Relaxed structures from a DFT study of interstitial H in a stack of monoclinic HfO2(010) between Mo(110) electrodes

They can include metastable forms and reference structures, such as a clean host or a free molecule. Learned potentials proposed many of the starting structures, and made any amorphous part.

A periodic cell (HHf56Mo75O112), relaxed in r2SCAN:
244
Lattice="10.59 0 0 -1.6816 10.0883 0 0.6864 0.2743 29.7696" pbc="T T T"
Mo 1.239 3.591 0.017
Mo 6.814 7.621 0.013
Mo 9.145 2.896 0.054
Mo 1.399 6.315 0.104
Mo 1.688 8.9 0.057
Mo 9.004 0.203 0.159
Mo 6.682 5.011 0.153
Mo 4.959 0.587 2.128
Mo 5.168 3.264 2.146
Mo 2.727 5.295 2.139
Mo 3.018 7.989 2.138
Mo 7.613 1.235 2.164
Mo -0.201 1.917 2.231
Mo 2.457 2.589 2.183
Mo 7.926 3.956 2.168
Mo -0.026 4.6 2.195
Mo 5.4 5.94 2.164
Mo 8.162 6.681 2.196
Mo 0.253 7.265 2.193
Mo 5.707 8.65 2.159
Mo 8.442 9.34 2.202
Mo 0.544 9.99 2.172
Mo 3.907 4.23 4.347
Mo 8.863 0.239 4.413
Mo 0.99 0.913 4.399
Mo 3.701 1.584 4.368
Mo 6.418 2.267 4.372
Mo 9.121 2.93 4.406
Mo 1.238 3.601 4.389
Mo 6.726 4.943 4.381
Mo 9.387 5.617 4.421
Mo 1.489 6.278 4.379
Mo 4.185 7.023 4.356
Mo 6.947 7.651 4.383
Mo -0.951 8.319 4.43
Mo 1.762 8.982 4.358
Mo 4.47 9.667 4.392
H 5.082 5.514 4.969
Mo 2.961 7.956 6.541
Mo 4.941 0.555 6.578
Mo 7.656 1.263 6.584
Mo 10.353 1.911 6.631
Mo 2.518 2.609 6.577
Mo 5.203 3.267 6.605
Mo 7.912 3.949 6.642
Mo 0.016 4.619 6.617
Mo 2.701 5.285 6.582
Mo 0.286 7.324 6.607
Mo 5.688 8.653 6.644
Mo 8.403 9.317 6.647
Mo 0.548 10.019 6.608
Mo 5.486 6.001 6.697
Mo 8.136 6.632 6.684
Mo 1.104 0.916 8.7
Mo 6.358 2.246 8.687
Mo 9.162 2.866 8.745
Mo 4.01 7.027 8.665
Mo 1.779 8.97 8.697
Mo 8.768 0.2 8.809
Mo 1.382 3.543 8.754
Mo 3.913 4.337 8.815
Mo 9.497 5.612 8.761
Mo -0.946 8.322 8.813
Mo 4.54 9.714 8.781
Mo 3.799 1.675 8.852
Mo 6.464 5.045 8.903
Mo 1.403 6.178 8.937
Mo 7.031 7.641 8.943
O 3.476 8.576 10.276
O 6.813 3.474 10.382
O 9.417 4.216 10.38
O 0.45 9.181 10.376
O 9.044 1.478 10.531
O 6.721 6.275 10.691
O 3.57 1.444 10.847
O 1.457 6.472 10.977
Hf 0.019 2.652 11.307
Hf 5.026 7.432 11.265
Hf 5.224 2.553 11.408
Hf -0.315 7.42 11.397
Hf 2.665 4.934 11.61
Hf 7.906 4.759 11.727
Hf 2.106 9.735 11.728
Hf 7.452 9.909 11.781
O 0.265 0.842 12.279
O 5.534 0.753 12.295
O 4.429 5.865 12.323
O 9.648 5.85 12.442
O 1.342 3.551 12.628
O 6.037 8.536 12.672
O 3.97 3.473 12.821
O 8.669 8.479 12.787
O 9.268 3.405 12.86
O 6.598 3.478 12.861
O 3.364 8.429 12.942
O 0.738 8.477 12.851
O 8.135 0.844 13.232
O 2.89 0.788 13.299
O 7.15 5.883 13.287
O 1.962 5.824 13.404
Hf 0.148 4.865 13.904
Hf 5.39 4.873 13.91
Hf 4.698 9.845 13.879
Hf -0.556 9.867 13.873
Hf 2.76 2.561 14.303
Hf 8.032 2.587 14.335
Hf 7.294 7.619 14.312
Hf 2.014 7.607 14.361
O 6.281 1.522 14.94
O 0.986 1.557 14.886
O 5.429 6.649 14.923
O 0.148 6.609 14.957
O 8.696 9.017 15.33
O 1.523 3.952 15.437
O 4.168 3.97 15.361
O 9.469 3.98 15.364
O 3.405 9.033 15.414
O 6.061 9.013 15.407
O 6.803 3.985 15.468
O 0.741 9.018 15.464
O 8.946 1.553 15.845
O 3.637 1.567 15.861
O 2.818 6.599 15.929
O 8.106 6.595 15.852
Hf 0.125 2.585 16.465
Hf 5.417 2.58 16.482
Hf -0.697 7.635 16.488
Hf 4.599 7.626 16.506
Hf 2.836 4.822 16.924
Hf 8.129 4.835 16.918
Hf 2.019 9.885 16.921
Hf 7.314 9.886 16.899
O 10.768 0.824 17.515
O 4.627 5.854 17.541
O 9.904 5.873 17.547
O 5.457 0.841 17.56
O 1.418 3.445 17.948
O 5.884 8.499 17.947
O 4.07 3.445 18.046
O 6.715 3.441 17.963
O 9.365 3.44 18.018
O 0.593 8.489 17.963
O 8.525 8.494 18.02
O 3.239 8.497 18.063
O 8.107 0.823 18.433
O 7.257 5.874 18.443
O 2.818 0.827 18.453
O 1.979 5.864 18.464
Hf 0.201 4.843 19.069
Hf 5.494 4.837 19.081
Hf -0.636 9.887 19.064
Hf 4.656 9.884 19.081
Hf 2.782 2.581 19.515
Hf 8.083 2.581 19.496
Hf 1.941 7.624 19.518
Hf 7.233 7.625 19.501
O 1.016 1.553 20.117
O 0.169 6.599 20.131
O 5.458 6.597 20.138
O 6.319 1.544 20.15
O 9.5 3.977 20.52
O 8.657 9.012 20.516
O 1.566 3.979 20.631
O 4.212 3.976 20.565
O 6.859 3.974 20.626
O 0.712 9.02 20.632
O 3.365 9.018 20.563
O 6.007 9.008 20.636
O 8.973 1.544 21.008
O 8.105 6.589 21.031
O 3.658 1.561 21.057
O 2.811 6.594 21.066
Hf 0.149 2.598 21.653
Hf 5.447 2.589 21.668
Hf -0.722 7.634 21.657
Hf 4.581 7.614 21.686
Hf 2.87 4.843 22.122
Hf 8.147 4.836 22.094
Hf 2.003 9.879 22.098
Hf 7.293 9.883 22.074
O 5.458 0.837 22.732
O 10.766 0.816 22.678
O 4.65 5.857 22.742
O 9.928 5.858 22.689
O 6.756 3.44 23.133
O 9.39 3.421 23.137
O 1.473 3.47 23.133
O 0.549 8.511 23.142
O 3.196 8.492 23.238
O 5.834 8.486 23.173
O 8.485 8.475 23.171
O 4.117 3.455 23.261
O 8.102 0.787 23.61
O 2.884 0.785 23.688
O 2.025 5.887 23.692
O 7.293 5.872 23.675
Hf 0.214 4.874 24.23
Hf -0.706 9.9 24.242
Hf 5.539 4.824 24.297
Hf 4.593 9.898 24.263
Hf 2.852 2.563 24.684
Hf 8.171 2.553 24.654
Hf 1.852 7.66 24.709
Hf 7.185 7.656 24.685
O 1.078 1.601 25.165
O 0.09 6.643 25.242
O 6.415 1.501 25.359
O 5.408 6.59 25.353
O 9.527 4 25.57
O 8.522 9.067 25.642
O 6.938 3.887 25.785
O 4.313 4.032 25.833
O 3.23 9.063 25.772
O 1.621 3.933 25.897
O 0.562 8.983 25.869
O 5.875 8.986 25.888
O 9.249 1.49 26.086
O 3.883 1.674 26.242
O 2.689 6.656 26.334
O 7.993 6.685 26.306
Hf 4.448 7.664 26.802
Hf 0.346 2.56 26.89
Hf 9.735 7.686 26.865
Hf 5.695 2.558 26.991
Hf 8.294 4.83 27.158
Hf 2.969 4.853 27.194
Hf 1.57 10.139 27.227
Hf 7.005 10.055 27.213
O 1.513 1.025 27.599
O 10.046 5.827 27.623
O 7.216 1.32 27.908
O 9.343 3.258 27.921
O 4.542 5.994 28.053
O 6.647 4.103 28.293
O 8.529 9.061 28.301
O 4.965 0.346 28.38
Mo 1.717 1.286 29.629
Mo 10.071 6.015 29.614
Mo 5.051 9.986 29.553
Mo 7.186 2.489 29.747
Mo 4.585 4.48 29.654
Mo 4.994 7.296 29.707
Mo -0.275 8.579 29.694
Mo 4.35 1.884 29.762

A periodic cell (HHf56Mo75O112), relaxed in r2SCAN:
244
Lattice="10.59 0 0 -1.6816 10.0883 0 0.6864 0.2743 29.7696" pbc="T T T"
Mo 1.234 3.595 0.019
Mo 6.803 7.62 0.01
Mo 9.133 2.895 0.057
Mo 1.397 6.312 0.104
Mo 1.693 8.899 0.059
Mo 8.997 0.206 0.161
Mo 6.678 5.013 0.155
Mo 4.956 0.588 2.129
Mo 5.16 3.269 2.147
Mo 2.731 5.302 2.138
Mo 3.014 7.987 2.146
Mo 7.606 1.235 2.166
Mo -0.208 1.919 2.229
Mo 2.459 2.598 2.181
Mo 7.908 3.959 2.177
Mo -0.042 4.608 2.187
Mo 5.397 5.943 2.179
Mo 8.151 6.68 2.203
Mo 0.248 7.268 2.191
Mo 5.697 8.65 2.165
Mo 8.432 9.336 2.198
Mo 0.541 9.99 2.164
Mo 1.246 3.659 4.339
Mo 8.851 0.239 4.418
Mo 0.982 0.869 4.357
Mo 3.71 1.59 4.358
Mo 6.409 2.272 4.373
Mo 9.092 2.938 4.403
Mo 3.949 4.283 4.372
Mo 6.652 4.963 4.4
Mo 9.366 5.62 4.425
Mo 1.485 6.289 4.376
Mo 4.211 6.971 4.378
Mo 6.926 7.642 4.383
Mo -0.961 8.309 4.431
Mo 1.763 8.981 4.357
Mo 4.462 9.658 4.392
H 1.094 2.283 5.557
Mo 2.955 7.953 6.534
Mo 4.94 0.549 6.575
Mo 7.631 1.259 6.584
Mo 2.568 2.621 6.621
Mo 5.194 3.279 6.595
Mo 7.883 3.957 6.639
Mo -0.002 4.635 6.628
Mo 2.706 5.292 6.572
Mo 5.449 5.98 6.612
Mo 0.278 7.322 6.605
Mo 5.679 8.645 6.641
Mo 8.391 9.311 6.65
Mo 0.546 10.007 6.617
Mo 10.28 1.897 6.689
Mo 8.112 6.626 6.69
Mo 1.107 0.916 8.706
Mo 6.345 2.246 8.685
Mo 4.019 7.023 8.659
Mo 1.753 8.97 8.689
Mo 8.743 0.194 8.824
Mo 9.121 2.868 8.767
Mo 1.366 3.537 8.754
Mo 3.926 4.357 8.815
Mo 9.498 5.614 8.761
Mo -0.958 8.319 8.817
Mo 4.527 9.704 8.779
Mo 3.805 1.669 8.864
Mo 6.437 5.032 8.899
Mo 1.408 6.182 8.928
Mo 7.014 7.632 8.929
O 3.481 8.554 10.274
O 6.83 3.482 10.373
O 9.432 4.231 10.384
O 0.443 9.182 10.378
O 9.036 1.481 10.538
O 6.723 6.268 10.68
O 3.566 1.457 10.859
O 1.46 6.463 10.974
Hf 0.023 2.648 11.307
Hf 5.034 7.425 11.262
Hf 5.234 2.555 11.407
Hf -0.303 7.413 11.395
Hf 2.67 4.93 11.608
Hf 7.913 4.763 11.729
Hf 2.111 9.738 11.721
Hf 7.454 9.905 11.784
O 0.269 0.84 12.277
O 5.542 0.753 12.287
O 4.429 5.867 12.327
O 9.649 5.853 12.449
O 1.346 3.549 12.627
O 6.039 8.534 12.671
O 3.976 3.472 12.821
O 0.743 8.477 12.847
O 8.671 8.479 12.789
O 9.272 3.405 12.859
O 6.604 3.479 12.857
O 3.365 8.434 12.941
O 8.138 0.843 13.233
O 2.896 0.785 13.299
O 7.149 5.886 13.282
O 1.964 5.825 13.401
Hf 0.153 4.864 13.905
Hf 5.393 4.874 13.91
Hf 4.7 9.845 13.877
Hf -0.552 9.865 13.871
Hf 2.764 2.559 14.301
Hf 8.036 2.585 14.334
Hf 7.298 7.62 14.312
Hf 2.019 7.608 14.359
O 6.283 1.523 14.937
O 0.99 1.556 14.885
O 5.433 6.648 14.924
O 0.153 6.608 14.958
O 8.7 9.017 15.331
O 1.527 3.951 15.436
O 4.172 3.97 15.361
O 9.473 3.979 15.364
O 3.409 9.032 15.414
O 6.064 9.013 15.405
O 6.808 3.984 15.466
O 0.746 9.017 15.463
O 8.949 1.552 15.845
O 3.64 1.567 15.861
O 2.822 6.599 15.927
O 8.111 6.594 15.85
Hf 0.129 2.584 16.465
Hf 5.42 2.579 16.481
Hf -0.693 7.634 16.487
Hf 4.602 7.625 16.506
Hf 2.839 4.822 16.923
Hf 8.133 4.834 16.917
Hf 2.022 9.884 16.921
Hf 7.317 9.886 16.899
O 10.772 0.823 17.515
O 4.629 5.854 17.542
O 9.906 5.873 17.547
O 5.461 0.84 17.559
O 1.421 3.445 17.948
O 5.887 8.498 17.946
O 4.073 3.445 18.046
O 6.718 3.441 17.961
O 9.368 3.44 18.017
O 0.596 8.489 17.963
O 8.528 8.493 18.02
O 3.242 8.497 18.063
O 8.11 0.822 18.433
O 7.259 5.874 18.442
O 2.821 0.827 18.453
O 1.982 5.864 18.463
Hf 0.203 4.843 19.069
Hf 5.497 4.837 19.08
Hf -0.633 9.886 19.064
Hf 4.658 9.883 19.08
Hf 2.785 2.581 19.515
Hf 8.086 2.58 19.496
Hf 1.943 7.623 19.518
Hf 7.236 7.625 19.501
O 6.321 1.543 20.15
O 1.018 1.552 20.117
O 0.172 6.598 20.131
O 5.461 6.596 20.138
O 9.503 3.977 20.52
O 8.659 9.011 20.516
O 1.569 3.979 20.631
O 4.215 3.976 20.565
O 6.862 3.973 20.625
O 0.715 9.019 20.632
O 3.367 9.018 20.563
O 6.009 9.007 20.636
O 8.975 1.544 21.009
O 8.108 6.588 21.03
O 3.66 1.56 21.057
O 2.814 6.593 21.066
Hf 0.151 2.598 21.653
Hf 5.449 2.589 21.668
Hf -0.719 7.633 21.657
Hf 4.583 7.614 21.686
Hf 2.872 4.843 22.122
Hf 8.149 4.835 22.094
Hf 2.005 9.878 22.098
Hf 7.295 9.883 22.074
O 5.46 0.837 22.733
O 10.768 0.816 22.678
O 4.652 5.856 22.742
O 9.93 5.858 22.689
O 6.757 3.439 23.133
O 9.392 3.421 23.137
O 1.475 3.47 23.133
O 0.551 8.511 23.143
O 3.197 8.492 23.238
O 5.835 8.486 23.174
O 8.487 8.474 23.171
O 4.118 3.454 23.261
O 8.104 0.787 23.611
O 2.885 0.785 23.687
O 2.026 5.886 23.692
O 7.295 5.871 23.675
Hf 0.215 4.873 24.231
Hf -0.705 9.899 24.242
Hf 5.54 4.823 24.297
Hf 4.594 9.897 24.264
Hf 2.853 2.562 24.684
Hf 8.172 2.553 24.654
Hf 1.853 7.659 24.709
Hf 7.187 7.655 24.685
O 1.079 1.601 25.166
O 0.091 6.643 25.243
O 6.417 1.499 25.361
O 5.409 6.588 25.353
O 9.527 4.001 25.57
O 8.522 9.066 25.642
O 6.938 3.886 25.786
O 4.315 4.03 25.834
O 3.231 9.061 25.772
O 1.622 3.933 25.896
O 0.562 8.983 25.869
O 5.875 8.985 25.888
O 9.249 1.49 26.088
O 3.881 1.672 26.243
O 2.69 6.653 26.333
O 7.993 6.684 26.307
Hf 4.448 7.662 26.801
Hf 0.348 2.561 26.891
Hf 9.735 7.686 26.864
Hf 5.693 2.558 26.991
Hf 8.293 4.83 27.16
Hf 2.969 4.851 27.196
Hf 1.566 10.139 27.231
Hf 7.002 10.054 27.212
O 1.507 1.022 27.601
O 10.044 5.827 27.625
O 7.217 1.322 27.912
O 9.345 3.26 27.922
O 4.541 5.995 28.054
O 6.643 4.104 28.293
O 8.524 9.062 28.303
O 4.965 0.347 28.38
Mo 1.713 1.288 29.631
Mo 10.064 6.02 29.615
Mo 5.044 9.989 29.554
Mo 4.586 4.485 29.654
Mo 4.997 7.297 29.705
Mo -0.281 8.577 29.694
Mo 4.343 1.885 29.759
Mo 7.182 2.492 29.75

A periodic cell (HHf56Mo75O112), relaxed in r2SCAN:
244
Lattice="10.59 0 0 -1.6816 10.0883 0 0.6864 0.2743 29.7696" pbc="T T T"
Mo 1.239 3.592 0.018
Mo 6.81 7.619 0.01
Mo 9.138 2.894 0.056
Mo 1.4 6.314 0.102
Mo 1.695 8.901 0.059
Mo 8.998 0.203 0.158
Mo 6.685 5.008 0.156
Mo 4.96 0.585 2.129
Mo 2.737 5.293 2.141
Mo 3.02 7.985 2.147
Mo 7.611 1.234 2.165
Mo -0.201 1.916 2.23
Mo 2.465 2.596 2.189
Mo 5.168 3.263 2.15
Mo 7.913 3.952 2.177
Mo -0.026 4.598 2.19
Mo 5.401 5.938 2.176
Mo 8.157 6.679 2.197
Mo 0.26 7.263 2.186
Mo 5.703 8.648 2.163
Mo 8.439 9.344 2.195
Mo 0.551 9.996 2.171
Mo 8.859 0.239 4.413
Mo 0.992 0.92 4.397
Mo 3.705 1.592 4.369
Mo 6.413 2.266 4.371
Mo 9.115 2.921 4.407
Mo 1.253 3.6 4.386
Mo 3.952 4.277 4.368
Mo 6.659 4.959 4.405
Mo 9.382 5.568 4.387
Mo 1.504 6.271 4.372
Mo 4.219 6.967 4.379
Mo 6.922 7.638 4.374
Mo -0.945 8.366 4.387
Mo 1.771 8.98 4.36
Mo 4.469 9.659 4.391
H 9.446 6.979 5.604
Mo 2.974 7.952 6.534
Mo 4.935 0.554 6.577
Mo 7.649 1.255 6.585
Mo 10.348 1.907 6.628
Mo 2.514 2.609 6.574
Mo 5.194 3.272 6.593
Mo 7.895 3.943 6.637
Mo 0.019 4.598 6.629
Mo 2.717 5.281 6.575
Mo 5.438 5.972 6.608
Mo 0.343 7.328 6.647
Mo 5.677 8.649 6.641
Mo 0.546 10.02 6.608
Mo 8.393 9.324 6.658
Mo 8.044 6.607 6.766
Mo 1.115 0.905 8.709
Mo 6.357 2.245 8.683
Mo 9.16 2.854 8.747
Mo 4.027 7.03 8.659
Mo 1.775 8.963 8.704
Mo 8.766 0.202 8.809
Mo 3.798 1.67 8.848
Mo 1.377 3.53 8.759
Mo 3.917 4.339 8.807
Mo 9.504 5.602 8.767
Mo -0.959 8.312 8.822
Mo 4.533 9.704 8.777
Mo 6.427 5.029 8.911
Mo 1.411 6.172 8.949
Mo 7 7.628 8.962
O 3.459 8.566 10.271
O 6.808 3.486 10.377
O 9.404 4.209 10.377
O 0.427 9.2 10.366
O 9.042 1.477 10.531
O 6.695 6.269 10.694
O 3.568 1.449 10.845
O 1.463 6.479 10.984
Hf 0.015 2.653 11.31
Hf 5.005 7.44 11.279
Hf 5.222 2.555 11.404
Hf -0.314 7.42 11.396
Hf 2.66 4.928 11.613
Hf 7.9 4.768 11.724
Hf 2.103 9.741 11.724
Hf 7.451 9.905 11.779
O 0.262 0.843 12.28
O 5.531 0.753 12.292
O 4.421 5.864 12.328
O 9.647 5.851 12.436
O 1.338 3.55 12.633
O 6.036 8.537 12.673
O 3.968 3.472 12.82
O 0.74 8.483 12.846
O 8.67 8.48 12.789
O 9.266 3.41 12.861
O 6.596 3.481 12.857
O 3.369 8.427 12.935
O 8.133 0.846 13.23
O 2.888 0.791 13.297
O 7.15 5.886 13.289
O 1.957 5.824 13.406
Hf 0.143 4.867 13.905
Hf 5.389 4.875 13.91
Hf 4.697 9.849 13.878
Hf -0.557 9.87 13.873
Hf 2.757 2.564 14.303
Hf 8.03 2.589 14.333
Hf 7.293 7.622 14.313
Hf 2.013 7.609 14.358
O 6.279 1.526 14.938
O 0.985 1.559 14.888
O 5.427 6.652 14.923
O 0.143 6.614 14.953
O 8.695 9.021 15.331
O 1.52 3.955 15.438
O 4.166 3.973 15.361
O 9.467 3.983 15.365
O 3.403 9.035 15.41
O 6.059 9.016 15.407
O 6.802 3.987 15.467
O 0.741 9.02 15.463
O 8.945 1.556 15.845
O 3.636 1.57 15.861
O 2.815 6.603 15.928
O 8.104 6.598 15.854
Hf 0.123 2.588 16.466
Hf 5.415 2.583 16.482
Hf -0.698 7.638 16.488
Hf 4.597 7.629 16.506
Hf 2.834 4.826 16.924
Hf 8.128 4.838 16.918
Hf 2.017 9.888 16.921
Hf 7.312 9.89 16.9
O 10.767 0.827 17.516
O 4.625 5.858 17.541
O 9.904 5.876 17.546
O 5.456 0.844 17.559
O 1.417 3.449 17.949
O 5.882 8.502 17.946
O 4.068 3.449 18.046
O 6.714 3.445 17.962
O 9.364 3.444 18.018
O 0.591 8.493 17.962
O 8.524 8.497 18.02
O 3.237 8.501 18.062
O 8.106 0.826 18.433
O 7.256 5.877 18.443
O 2.817 0.831 18.452
O 1.978 5.868 18.464
Hf 0.2 4.847 19.069
Hf 5.493 4.841 19.081
Hf -0.637 9.89 19.064
Hf 4.655 9.887 19.08
Hf 2.781 2.584 19.516
Hf 8.082 2.584 19.497
Hf 1.94 7.627 19.518
Hf 7.233 7.629 19.501
O 1.015 1.556 20.117
O 0.169 6.603 20.131
O 5.457 6.6 20.138
O 6.318 1.547 20.15
O 9.5 3.981 20.521
O 8.656 9.015 20.516
O 1.566 3.983 20.631
O 4.212 3.979 20.565
O 6.859 3.977 20.626
O 0.712 9.023 20.633
O 3.364 9.021 20.563
O 6.006 9.011 20.636
O 8.973 1.548 21.008
O 8.105 6.592 21.031
O 3.658 1.564 21.057
O 2.811 6.597 21.066
Hf 0.148 2.602 21.654
Hf 5.446 2.592 21.669
Hf -0.722 7.637 21.657
Hf 4.58 7.618 21.686
Hf 2.87 4.847 22.123
Hf 8.146 4.839 22.094
Hf 2.002 9.882 22.099
Hf 7.293 9.887 22.074
O 5.457 0.841 22.734
O 10.765 0.82 22.678
O 4.649 5.86 22.742
O 9.927 5.862 22.689
O 6.755 3.442 23.133
O 9.389 3.425 23.137
O 1.473 3.474 23.134
O 0.548 8.514 23.143
O 3.195 8.495 23.237
O 5.833 8.489 23.174
O 8.484 8.478 23.171
O 4.116 3.458 23.261
O 8.102 0.79 23.611
O 2.883 0.788 23.687
O 2.024 5.89 23.692
O 7.293 5.874 23.675
Hf 0.213 4.878 24.231
Hf -0.706 9.902 24.242
Hf 5.539 4.827 24.297
Hf 4.592 9.9 24.264
Hf 2.85 2.566 24.684
Hf 8.171 2.556 24.654
Hf 1.851 7.662 24.71
Hf 7.185 7.659 24.686
O 1.078 1.604 25.166
O 0.09 6.646 25.244
O 6.416 1.502 25.36
O 5.408 6.591 25.355
O 9.527 4.003 25.57
O 8.522 9.069 25.642
O 6.937 3.888 25.785
O 4.315 4.032 25.835
O 3.231 9.062 25.772
O 1.622 3.936 25.897
O 0.561 8.986 25.87
O 5.875 8.987 25.889
O 9.248 1.493 26.088
O 3.882 1.674 26.241
O 2.69 6.655 26.334
O 7.992 6.688 26.307
Hf 4.447 7.665 26.803
Hf 0.346 2.564 26.891
Hf 9.733 7.689 26.868
Hf 5.694 2.558 26.991
Hf 8.292 4.832 27.159
Hf 2.971 4.853 27.196
Hf 1.565 10.143 27.231
Hf 7.004 10.058 27.213
O 1.506 1.024 27.602
O 10.044 5.829 27.626
O 7.215 1.322 27.911
O 9.344 3.264 27.922
O 4.54 5.996 28.057
O 6.646 4.101 28.293
O 8.527 9.06 28.302
O 4.966 0.348 28.378
Mo 1.721 1.292 29.631
Mo 10.069 6.018 29.616
Mo 5.046 9.988 29.553
Mo 7.184 2.493 29.749
Mo 4.587 4.484 29.658
Mo 4.999 7.294 29.712
Mo -0.274 8.579 29.701
Mo 4.347 1.883 29.759
